Relaxed structures from a DFT study of these cases:
- Sn on Zn's site with added H near the interface of amorphous Al2O3 on amorphous InGaZn4O7
- Sn on Zn's site near the interface of amorphous Al2O3 on amorphous InGaZn4O7

They can include metastable forms and reference structures, such as a clean host or a free molecule. Learned potentials proposed many of the starting structures, and made any amorphous part.

A periodic cell (Al52Ga11In11O155SnZn43, charge +2), relaxed in r2SCAN:
273
Lattice="11 0 0 0 11 0 0 0 25.5228" pbc="T T T"
O 2.177 0.288 0.041
Al 3.611 1.327 0.048
Zn 0.544 1.308 0.146
Zn 3.579 4.326 0.068
O 5.518 3.863 0.174
Zn 2.411 6.811 0.15
O 8.556 7.747 0.205
Al 10.667 4.572 0.344
Zn 10.536 7.888 0.442
Zn 5.085 8.644 0.368
Ga 6.646 0.501 0.493
In 7.546 5.827 0.647
O 6.995 9.73 0.598
O 3.195 8.768 0.758
Zn 8.614 2.333 1.389
O 2.985 5.572 1.444
O 5.994 7.199 1.438
O 3.942 1.871 1.711
O 10.417 1.569 1.806
O 6.859 1.374 2.11
O 7.745 3.992 2.066
O 10.806 4.458 2.15
O 0.775 7.612 2.149
In 7.703 8.452 2.14
In 5.697 3.194 2.272
Zn 4.45 6.503 2.367
Zn 1.302 5.731 2.497
Zn 2.314 8.836 2.533
O 8.66 6.623 2.644
Zn 10.648 10.892 2.702
Ga 3.035 0.934 3.023
O 9.483 9.384 2.977
O 1.653 10.651 2.993
Zn 0.32 2.769 3.156
O 4.892 4.882 3.337
Zn 10.401 7.672 3.546
In 8.914 4.808 3.643
O 3.738 7.877 3.613
O 6.894 9.56 3.711
Zn 6.319 0.584 3.795
O 2.135 2.377 3.846
O 4.384 10.947 3.821
O 5.407 2.486 4.418
O 1.885 5.409 4.396
Zn 5.171 8.958 4.412
In 3.422 3.843 4.626
Ga 8.647 10.029 4.617
O 10.165 3.341 4.742
O 10.295 0.203 4.753
Zn 5.748 5.789 4.854
O 0.905 8.419 4.902
Zn 1.045 10.382 4.95
Zn 2.514 7.214 4.98
O 9.93 6.303 5.075
O 7.688 0.494 5.276
O 7.551 4.98 5.316
Zn 4.398 0.583 5.642
O 6.421 7.425 5.579
Zn 9.458 1.647 5.85
In 0.358 4.809 5.76
O 8.961 8.684 5.844
Ga 8.182 6.859 5.924
O 2.439 0.189 6.146
O 4.608 4.712 6.077
In 6.388 3.265 6.203
O 4.692 9.62 6.251
In 10.774 7.983 6.637
O 1.833 3.573 6.66
O 3.017 7.552 6.826
O 5.346 1.458 7.038
Zn 1.522 1.658 6.953
Zn 7.049 0.32 7.133
O 8.04 2.199 7.232
Zn 5.829 8.367 7.26
Sn 2.922 9.498 7.288
O 0.484 6.143 7.446
O 10.709 1.483 7.554
O 0.904 9.435 7.646
O 8.701 6.944 7.772
Zn 4.674 5.298 7.915
O 6.23 4.144 8.178
Zn 2.201 6.661 8.32
O 6.846 9.777 8.323
Ga 2.004 3.789 8.53
O 5.608 6.902 8.496
Zn 4.264 1.244 8.613
Zn 9.762 2.818 8.609
Zn 0.122 10.907 8.681
Zn 7.32 5.699 8.838
O 2.543 2.056 8.871
O 3.782 10.3 8.897
Zn 7.006 2.583 8.96
Zn 10.201 5.712 8.975
O 3.141 5.092 9.119
In 8.372 8.581 9.242
O 8.768 4.427 9.304
O 0.41 3.985 9.407
O 9.581 10.199 9.663
O 2.374 7.749 9.842
O 5.717 1.39 9.944
O 8.597 2.059 10.112
Zn 5.732 10.282 10.126
O 10.431 7.168 10.233
O 1.189 10.979 10.315
O 7.535 7.091 10.416
Zn 5.52 7.289 10.387
Ga 8.612 0.385 10.83
In 2.842 9.6 10.771
In 2.161 1.709 11.021
Ga 1.073 7.274 11.05
Ga 8.445 3.691 11.156
Zn 3.476 5.117 11.238
O 4.793 8.881 11.219
O 7.303 10.219 11.246
O 6.604 3.898 11.304
Ga 5.404 2.47 11.42
Zn 0.434 4.404 11.377
O 3.709 3.192 11.455
Zn 10.799 10.003 11.475
O 3.565 0.33 11.776
O 9.627 4.964 11.817
Zn 8.979 6.956 11.756
O 4.955 6.161 11.921
O 1.713 5.781 12.016
O 1.213 8.809 12.053
O 9.767 0.435 12.233
O 0.718 2.672 12.157
O 9.44 8.664 12.623
Zn 6.468 5.304 12.766
O 8.454 2.666 12.881
Zn 4.765 7.851 12.992
Zn 7.779 9.583 13.037
O 5.676 1.6 13.11
Ga 10.188 2.012 13.169
Al 4.158 0.524 13.409
O 8.012 6.237 13.583
Zn 0.017 8.575 13.722
Zn 9.678 5.284 13.796
O 3.027 7.532 13.856
Al 2.014 6.074 14.03
Ga 7.12 2.428 14.124
Zn 4.318 3.269 14.098
O 6.369 8.331 14.083
O 3.21 1.668 14.232
Zn 1.583 2.687 14.161
O 2.725 4.426 14.204
O 0.22 6.658 14.203
O 6.181 4.075 14.315
O 4.246 9.973 14.314
O 0.237 1.233 14.405
O 10.507 3.708 14.387
O 7.221 10.649 14.584
O 1.255 9.618 14.826
Al 2.874 8.91 14.941
Al 7.584 7.308 14.966
Al 5.805 9.766 15.253
Al 0.378 10.988 15.555
O 7.811 1.892 15.754
O 9.08 7.809 15.809
O 9.719 10.407 15.936
Al 8.141 0.182 15.969
O 4.339 5.688 15.998
O 1.81 6.003 15.961
Al 0.172 6.71 16.044
O 4.591 3.238 16.146
Al 10.751 3.758 16.113
Al 2.949 4.442 16.144
Al 5.896 4.78 16.059
O 1.492 3.247 16.245
O 6.811 6.376 16.212
O 5.333 0.155 16.539
O 10.102 5.404 16.573
O 3.2 8.407 16.584
O 6.408 8.903 16.688
O 7.396 4.149 16.972
Al 9.735 8.956 16.965
O 0.906 0.523 17.061
Al 4.837 1.776 17.107
O 0.339 8.188 17.057
O 9.846 2.849 17.247
Al 3.525 6.49 17.413
Al 1.613 1.988 17.529
Al 7.955 2.521 17.534
Al 8.555 5.352 17.544
O 7.742 0.034 17.715
Al 6.428 7.456 17.792
Al 1.93 8.648 17.825
O 3.283 1.53 17.933
O 3.061 4.725 17.924
Al 6.089 10.246 17.973
O 6.161 2.333 18.201
O 5.035 6.542 18.431
O 7.792 6.597 18.554
O 2.424 7.191 18.621
O 9.47 9.424 18.662
O 2.218 10.03 18.837
O 1.089 2.932 18.921
O 8.776 1.903 19.112
Al 10.195 3.064 19.111
O 9.174 4.57 19.096
O 5.973 8.815 19.066
Al 8.941 0.14 19.244
Al 3.325 0.34 19.249
O 5.087 0.131 19.314
Al 2.5 4.174 19.476
Al 5.737 3.094 19.719
O 3.933 3.1 20.108
O 6.453 4.687 20.055
O 1.13 5.283 20.064
Al 5.188 5.926 20.083
O 0.72 8.4 20.144
Al 9.992 8.497 20.062
Al 8.18 5.615 20.151
O 10.67 0.245 20.264
Al 2.011 6.951 20.327
Al 1.178 10.134 20.417
O 9.33 6.985 20.471
O 3.565 5.575 20.642
Al 5.031 8.642 20.563
O 7.749 10.796 20.555
Al 6.098 0.338 20.848
O 2.441 0.418 20.791
O 10.531 3.025 20.953
O 3.297 8.335 20.971
O 5.904 2.061 21.147
O 5.841 7.157 21.196
Al 0.561 4.365 21.427
Al 10.738 1.42 21.672
O 9.509 9.178 21.651
O 5.289 9.984 21.658
Al 4.262 2.62 21.848
O 8.355 5.542 22.029
O 2.168 3.77 22.074
O 1.814 6.625 22.14
Al 9.009 7.293 22.191
Al 8.393 10.477 22.23
O 0.948 10.052 22.364
O 9.227 1.119 22.525
Al 3.277 5.335 22.51
Al 2.347 0.307 22.579
Al 2.949 8.079 22.732
O 3.956 1.143 22.782
O 4.702 4.076 22.822
O 6.829 0.316 23.009
O 1.058 1.597 22.957
O 10.777 4.815 22.974
O 7.621 7.923 23.026
Al 5.957 7.222 23.087
O 4.187 6.841 23.178
Al 8.944 4.574 23.339
O 10.404 7.489 23.297
O 7.543 3.375 23.403
Al 10.602 9.307 23.378
Al 5.065 10.565 23.384
Al 7.893 1.656 23.544
O 3.249 9.844 23.5
Al 0.775 6.354 23.644
Al 1.633 3.252 23.778
O 8.954 9.943 23.905
Al 6.031 4.208 23.998
O 2.297 5.106 24.123
O 5.753 8.872 24.1
O 6.503 5.877 24.225
O 1.895 7.876 24.199
Al 7.7 8.88 24.566
O 2.999 2.709 24.769
Al 2.106 9.55 25.014
O 5.04 0.4 25.098
O 0.383 3.155 25.11
O 9.059 4.733 25.13
O 0.281 9.547 25.104
O 8.021 1.475 25.275
O 0.358 6.133 25.446

A periodic cell (Al52Ga11In11O155SnZn43), relaxed in r2SCAN:
273
Lattice="11 0 0 0 11 0 0 0 25.5228" pbc="T T T"
Al 3.609 1.343 0.017
Zn 3.55 4.383 0.04
Zn 0.541 1.326 0.174
O 5.491 3.869 0.152
O 8.545 7.749 0.172
Al 10.663 4.566 0.334
Zn 2.248 6.939 0.351
Zn 10.498 7.885 0.442
Zn 5.071 8.623 0.378
Ga 6.627 0.493 0.505
O 6.995 9.725 0.594
In 7.543 5.805 0.663
O 3.187 8.829 0.777
Zn 8.598 2.318 1.405
O 2.979 5.586 1.443
O 5.981 7.193 1.427
O 3.944 1.852 1.681
O 10.397 1.546 1.788
O 7.713 3.969 2.05
O 6.843 1.364 2.116
O 10.824 4.443 2.122
O 0.844 7.586 2.099
In 7.715 8.429 2.137
In 5.663 3.184 2.272
Zn 4.456 6.485 2.395
O 8.65 6.568 2.541
Zn 1.32 5.666 2.562
Zn 2.348 8.863 2.599
Zn 10.634 10.879 2.71
Ga 3.039 0.933 3.011
O 9.51 9.332 2.989
O 1.641 10.666 2.974
Zn 0.313 2.752 3.162
O 4.871 4.85 3.352
Zn 10.48 7.663 3.535
In 8.918 4.795 3.621
O 3.776 7.888 3.629
O 6.931 9.552 3.699
Zn 6.347 0.55 3.8
O 2.141 2.381 3.817
O 4.392 10.932 3.801
O 1.892 5.44 4.441
Zn 5.192 8.991 4.443
O 5.385 2.441 4.466
Ga 8.656 10.003 4.65
O 10.163 3.341 4.698
In 3.389 3.85 4.699
O 10.265 0.193 4.751
Zn 5.742 5.789 4.852
O 0.961 8.453 4.864
O 9.933 6.347 5.019
Zn 2.558 7.226 5.022
Zn 1.059 10.432 4.963
O 7.554 5.013 5.275
O 7.636 0.421 5.37
Zn 4.389 0.844 5.548
O 6.415 7.433 5.57
In 0.323 4.811 5.782
Zn 9.44 1.624 5.876
Ga 8.196 6.854 5.915
O 8.955 8.694 5.924
O 2.51 0.277 6.089
O 4.656 4.702 6.102
In 6.469 3.283 6.2
O 4.881 9.741 6.294
In 10.834 8.045 6.615
O 1.877 3.59 6.652
O 3.193 7.65 6.826
Zn 1.518 1.681 6.954
Zn 6.652 10.877 6.961
O 5.419 1.462 7.084
O 8.211 2.465 7.151
Zn 5.709 8.166 7.279
Sn 3.02 9.618 7.254
O 0.55 6.215 7.433
O 10.734 1.468 7.572
O 0.988 9.514 7.587
O 8.663 6.833 7.763
Zn 4.671 5.137 7.981
O 6.231 4.032 8.241
Zn 2.301 6.722 8.278
O 6.766 9.595 8.408
Zn 9.738 2.888 8.524
Ga 1.988 3.816 8.526
Zn 4.278 1.301 8.627
O 5.577 6.764 8.561
Zn 0.114 10.899 8.682
Zn 7.043 2.376 8.816
O 2.559 2.096 8.907
Zn 7.296 5.625 8.857
Zn 10.22 5.734 8.918
O 3.826 10.347 8.927
O 3.122 5.104 9.163
In 8.427 8.499 9.155
O 0.399 4.01 9.4
O 8.789 4.471 9.359
O 9.566 10.162 9.684
O 2.388 7.755 9.85
O 5.729 1.375 9.958
O 8.605 2.051 10.076
Zn 5.758 10.241 10.131
O 10.436 7.165 10.232
O 1.194 10.975 10.317
O 7.54 7.112 10.44
Zn 5.543 7.282 10.417
Ga 8.614 0.389 10.827
In 2.848 9.609 10.762
In 2.165 1.715 11.018
Ga 1.084 7.264 11.037
Ga 8.451 3.693 11.113
Zn 3.483 5.113 11.237
O 4.787 8.868 11.242
Ga 5.443 2.477 11.407
O 6.624 3.91 11.352
Zn 0.423 4.414 11.356
Zn 10.795 9.977 11.441
O 7.246 10.352 11.352
O 3.741 3.191 11.535
Zn 8.988 6.955 11.743
O 3.534 0.326 11.816
O 9.628 4.961 11.845
O 1.715 5.784 12.043
O 4.952 6.153 11.959
O 1.209 8.796 12.055
O 9.803 0.434 12.214
O 0.737 2.69 12.175
O 9.434 8.655 12.65
Zn 6.489 5.313 12.772
O 8.468 2.654 12.88
Zn 4.76 7.852 12.993
Zn 7.781 9.588 13.04
O 5.666 1.621 13.136
Ga 10.199 2.006 13.147
Al 4.151 0.542 13.427
O 8.016 6.242 13.612
Zn 0.033 8.579 13.71
Zn 9.684 5.293 13.796
O 3.027 7.54 13.877
Zn 4.319 3.279 14.041
Al 2.018 6.081 14.019
Ga 7.13 2.436 14.116
O 6.357 8.33 14.105
Zn 1.586 2.699 14.153
O 2.731 4.437 14.225
O 0.234 6.669 14.237
O 3.209 1.673 14.283
O 6.193 4.081 14.329
O 4.244 9.988 14.332
O 0.225 1.257 14.425
O 10.521 3.73 14.4
O 7.226 10.639 14.608
O 1.257 9.632 14.835
Al 2.876 8.926 14.945
Al 7.581 7.316 14.975
Al 5.803 9.765 15.257
Al 0.382 0.003 15.558
O 7.811 1.896 15.763
O 9.053 7.828 15.841
Al 8.144 0.189 15.976
O 4.354 5.696 16.006
O 1.84 6.017 15.993
O 9.727 10.423 15.953
O 4.591 3.248 16.143
Al 10.758 3.771 16.118
Al 2.972 4.435 16.143
Al 5.901 4.779 16.053
Al 0.202 6.709 16.064
O 6.828 6.375 16.234
O 1.496 3.259 16.258
O 5.33 0.163 16.549
O 10.111 5.42 16.595
O 3.199 8.423 16.592
O 6.373 8.902 16.701
O 7.398 4.155 16.976
Al 9.738 8.967 16.969
O 0.911 0.531 17.069
Al 4.834 1.786 17.095
O 0.341 8.198 17.065
O 9.851 2.858 17.248
Al 3.506 6.492 17.401
Al 1.617 1.999 17.533
Al 7.957 2.533 17.528
Al 8.541 5.379 17.535
O 7.74 0.021 17.72
Al 6.417 7.462 17.799
Al 1.932 8.66 17.828
O 3.286 1.536 17.936
O 3.071 4.722 17.931
Al 6.081 10.251 17.978
O 6.161 2.334 18.196
O 5.019 6.558 18.434
O 7.778 6.606 18.572
O 2.416 7.198 18.621
O 9.476 9.429 18.668
O 2.221 10.039 18.843
O 1.089 2.937 18.928
O 8.774 1.905 19.102
Al 10.19 3.074 19.104
O 9.164 4.577 19.088
O 5.979 8.823 19.078
Al 8.937 0.141 19.241
O 5.088 0.136 19.326
Al 3.328 0.349 19.255
Al 2.503 4.184 19.487
Al 5.734 3.089 19.714
O 6.445 4.684 20.046
O 3.934 3.093 20.102
O 1.121 5.298 20.058
Al 5.182 5.923 20.075
O 0.723 8.411 20.145
Al 9.996 8.499 20.064
Al 8.176 5.621 20.15
O 10.669 0.254 20.261
Al 2.012 6.96 20.328
Al 1.177 10.144 20.423
O 9.341 6.984 20.47
O 3.558 5.57 20.63
Al 5.031 8.635 20.566
O 7.75 10.798 20.554
O 2.442 0.421 20.795
Al 6.101 0.336 20.868
O 10.515 3.034 20.942
O 3.301 8.329 20.973
O 5.904 2.063 21.145
O 5.846 7.149 21.186
Al 0.55 4.372 21.416
O 9.512 9.183 21.645
Al 10.731 1.432 21.668
O 5.289 9.974 21.66
Al 4.258 2.619 21.843
O 2.164 3.766 22.036
O 8.348 5.546 22.021
O 1.818 6.637 22.136
Al 9.016 7.292 22.191
Al 8.396 10.477 22.228
O 0.942 10.061 22.366
O 9.222 1.125 22.522
Al 3.271 5.33 22.504
Al 2.34 0.313 22.587
Al 2.961 8.064 22.746
O 3.954 1.14 22.774
O 4.699 4.077 22.804
O 1.056 1.611 22.929
O 6.825 0.315 22.987
O 10.766 4.821 22.956
O 7.62 7.937 23.005
Al 5.964 7.211 23.082
O 4.198 6.823 23.157
Al 8.935 4.576 23.334
O 10.42 7.49 23.281
O 7.534 3.373 23.386
Al 10.604 9.305 23.381
Al 5.06 10.55 23.386
Al 7.883 1.655 23.546
O 3.25 9.833 23.485
Al 0.802 6.352 23.656
Al 1.63 3.261 23.762
O 8.952 9.945 23.898
Al 6.022 4.209 23.994
O 2.267 5.089 24.086
O 5.746 8.861 24.1
O 6.52 5.872 24.205
O 1.924 7.857 24.224
Al 7.69 8.883 24.562
O 3.006 2.734 24.744
Al 2.105 9.559 25.008
O 5.036 0.398 25.077
O 0.378 3.155 25.084
O 9.055 4.723 25.116
O 0.282 9.528 25.096
O 7.992 1.472 25.272
O 0.331 6.135 25.428
O 2.165 0.314 25.479

A periodic cell (Al52Ga11In11O155SnZn43, charge +1, net moment 1 μB), relaxed in r2SCAN:
273
Lattice="11 0 0 0 11 0 0 0 25.5228" pbc="T T T"
Al 3.607 1.333 0.034
Zn 3.564 4.353 0.049
Zn 0.54 1.314 0.159
O 5.503 3.864 0.163
O 8.549 7.745 0.189
Al 10.661 4.564 0.341
Zn 2.319 6.874 0.257
Zn 10.514 7.883 0.441
Zn 5.075 8.629 0.369
Ga 6.634 0.494 0.495
O 6.992 9.724 0.593
In 7.545 5.814 0.657
O 3.188 8.793 0.764
Zn 8.603 2.317 1.397
O 2.978 5.571 1.442
O 5.985 7.194 1.43
O 3.94 1.86 1.697
O 10.406 1.552 1.796
O 6.85 1.366 2.107
O 7.73 3.977 2.055
O 10.808 4.443 2.139
O 0.808 7.589 2.119
In 7.703 8.44 2.139
In 5.681 3.187 2.273
Zn 4.452 6.487 2.375
Zn 1.307 5.691 2.531
O 8.65 6.592 2.594
Zn 2.329 8.841 2.563
Zn 10.648 10.878 2.703
Ga 3.041 0.932 3.023
O 9.496 9.353 2.974
O 1.654 10.651 2.977
Zn 0.312 2.752 3.159
O 4.885 4.868 3.344
Zn 10.434 7.658 3.531
In 8.906 4.795 3.634
O 3.751 7.871 3.615
O 6.91 9.556 3.707
Zn 6.328 0.578 3.799
O 2.131 2.369 3.837
O 4.39 10.935 3.808
O 5.401 2.468 4.427
O 1.886 5.405 4.414
Zn 5.184 8.957 4.419
Ga 8.657 10.016 4.622
O 10.3 0.187 4.744
O 10.153 3.326 4.729
In 3.413 3.829 4.657
Zn 5.748 5.787 4.855
O 0.929 8.424 4.875
Zn 1.063 10.393 4.947
O 9.928 6.316 5.044
Zn 2.533 7.202 4.993
O 7.699 0.489 5.277
O 7.553 4.977 5.311
Zn 4.409 0.611 5.627
O 6.427 7.428 5.571
Zn 9.462 1.646 5.839
In 0.343 4.798 5.77
Ga 8.191 6.855 5.915
O 8.961 8.69 5.876
O 2.458 0.203 6.134
O 4.622 4.712 6.084
In 6.399 3.266 6.207
O 4.724 9.64 6.252
In 10.803 8 6.617
O 1.858 3.572 6.656
O 3.047 7.561 6.83
Zn 1.523 1.661 6.949
O 5.362 1.459 7.046
Zn 7.052 0.309 7.13
O 8.052 2.199 7.239
Zn 5.836 8.36 7.258
Sn 2.949 9.516 7.282
O 0.494 6.16 7.442
O 10.713 1.478 7.551
O 0.926 9.448 7.641
O 8.686 6.9 7.765
Zn 4.677 5.294 7.921
O 6.23 4.136 8.193
Zn 2.213 6.673 8.317
O 6.858 9.771 8.337
Ga 2.009 3.796 8.527
O 5.607 6.901 8.5
Zn 4.268 1.251 8.608
Zn 9.748 2.823 8.585
Zn 0.116 10.904 8.678
Zn 7.317 5.693 8.836
O 2.553 2.067 8.889
O 3.805 10.304 8.907
Zn 7.004 2.564 8.957
Zn 10.209 5.71 8.954
O 3.145 5.096 9.134
In 8.41 8.556 9.187
O 8.772 4.432 9.317
O 0.415 3.989 9.409
O 9.577 10.192 9.685
O 2.386 7.745 9.856
O 5.71 1.398 9.952
O 8.603 2.061 10.115
Zn 5.75 10.272 10.113
O 10.435 7.165 10.229
O 1.192 10.98 10.312
O 7.541 7.114 10.414
Zn 5.53 7.3 10.387
Ga 8.611 0.391 10.843
In 2.846 9.607 10.766
In 2.16 1.716 11.016
Ga 1.076 7.273 11.049
Ga 8.451 3.696 11.148
Zn 3.48 5.123 11.226
O 4.795 8.886 11.227
O 6.611 3.899 11.321
O 7.264 10.296 11.305
Ga 5.408 2.473 11.425
Zn 0.435 4.408 11.369
O 3.715 3.199 11.502
Zn 10.801 10.002 11.461
Zn 8.98 6.965 11.744
O 3.546 0.333 11.798
O 9.63 4.969 11.824
O 4.958 6.165 11.923
O 1.715 5.784 12.032
O 1.21 8.808 12.055
O 9.783 0.437 12.236
O 0.726 2.68 12.171
O 9.433 8.664 12.635
Zn 6.472 5.31 12.763
O 8.459 2.668 12.888
Zn 4.761 7.856 12.985
Zn 7.774 9.586 13.04
O 5.667 1.612 13.129
Ga 10.191 2.015 13.167
Al 4.15 0.532 13.421
O 8.01 6.241 13.59
Zn 0.019 8.582 13.717
Zn 9.681 5.295 13.792
O 3.027 7.536 13.863
Al 2.015 6.078 14.023
Ga 7.121 2.436 14.125
Zn 4.316 3.273 14.077
O 6.361 8.331 14.092
Zn 1.586 2.692 14.157
O 2.726 4.431 14.215
O 0.224 6.667 14.216
O 3.208 1.668 14.266
O 6.183 4.082 14.319
O 4.243 9.979 14.323
O 0.228 1.251 14.425
O 10.511 3.724 14.392
O 7.22 10.646 14.597
O 1.255 9.627 14.83
Al 2.873 8.916 14.942
Al 7.58 7.311 14.966
Al 5.801 9.766 15.256
Al 0.378 10.995 15.56
O 7.809 1.894 15.76
O 9.066 7.817 15.82
O 9.72 10.414 15.944
Al 8.14 0.185 15.973
O 4.342 5.692 16.001
O 1.82 6.01 15.972
O 4.592 3.244 16.145
Al 10.753 3.765 16.114
Al 2.956 4.441 16.143
Al 5.896 4.782 16.055
Al 0.183 6.711 16.051
O 6.814 6.378 16.218
O 1.492 3.252 16.251
O 5.329 0.159 16.544
O 10.105 5.412 16.583
O 3.197 8.413 16.587
O 6.389 8.902 16.694
O 7.395 4.154 16.972
Al 9.733 8.96 16.966
O 0.905 0.526 17.069
Al 4.834 1.781 17.101
O 0.338 8.193 17.059
O 9.846 2.856 17.246
Al 3.515 6.491 17.408
Al 1.613 1.993 17.531
Al 7.955 2.528 17.531
Al 8.55 5.363 17.54
O 7.738 0.026 17.718
Al 6.421 7.458 17.793
Al 1.928 8.653 17.826
O 3.283 1.532 17.933
O 3.063 4.724 17.926
Al 6.083 10.248 17.976
O 6.16 2.334 18.198
O 5.027 6.547 18.431
O 7.784 6.6 18.56
O 2.418 7.193 18.62
O 9.47 9.424 18.663
O 2.219 10.033 18.84
O 1.088 2.934 18.924
O 8.774 1.902 19.105
Al 10.192 3.067 19.107
O 9.167 4.571 19.092
O 5.972 8.817 19.07
Al 8.937 0.139 19.241
O 5.087 0.134 19.32
Al 3.325 0.344 19.252
Al 2.501 4.178 19.481
Al 5.734 3.09 19.717
O 6.448 4.685 20.05
O 3.933 3.095 20.103
O 1.124 5.288 20.061
Al 5.184 5.922 20.078
O 0.719 8.404 20.142
Al 9.991 8.496 20.062
Al 8.175 5.616 20.15
O 10.667 0.247 20.261
Al 2.009 6.954 20.327
Al 1.175 10.137 20.418
O 9.332 6.983 20.469
O 3.56 5.57 20.634
Al 5.029 8.636 20.564
O 7.747 10.795 20.553
O 2.439 0.419 20.792
Al 6.098 0.336 20.86
O 10.522 3.026 20.946
O 3.297 8.329 20.971
O 5.902 2.062 21.146
O 5.843 7.151 21.189
Al 0.555 4.365 21.42
O 9.509 9.178 21.647
Al 10.733 1.423 21.669
O 5.286 9.977 21.657
Al 4.256 2.619 21.845
O 8.351 5.541 22.024
O 2.166 3.764 22.053
O 1.814 6.628 22.136
Al 9.011 7.29 22.19
Al 8.392 10.474 22.228
O 0.942 10.055 22.363
O 9.223 1.119 22.522
Al 3.272 5.33 22.506
Al 2.341 0.308 22.582
Al 2.954 8.068 22.738
O 3.953 1.139 22.775
O 4.699 4.075 22.813
O 1.054 1.603 22.943
O 6.824 0.313 22.995
O 10.771 4.813 22.964
O 7.619 7.927 23.014
Al 5.959 7.214 23.083
O 4.191 6.829 23.165
Al 8.938 4.573 23.336
O 10.411 7.486 23.288
O 7.537 3.372 23.393
Al 10.601 9.303 23.378
Al 5.059 10.555 23.383
Al 7.886 1.653 23.543
O 3.246 9.835 23.49
Al 0.787 6.348 23.649
Al 1.63 3.255 23.77
O 8.95 9.941 23.9
Al 6.025 4.207 23.996
O 2.278 5.094 24.102
O 5.747 8.864 24.097
O 6.511 5.872 24.215
O 1.907 7.863 24.21
Al 7.693 8.878 24.563
O 3.001 2.719 24.755
Al 2.103 9.552 25.009
O 5.035 0.397 25.086
O 0.379 3.152 25.097
O 9.055 4.726 25.122
O 0.28 9.534 25.098
O 8.005 1.47 25.27
O 0.342 6.129 25.436
O 2.169 0.299 25.518
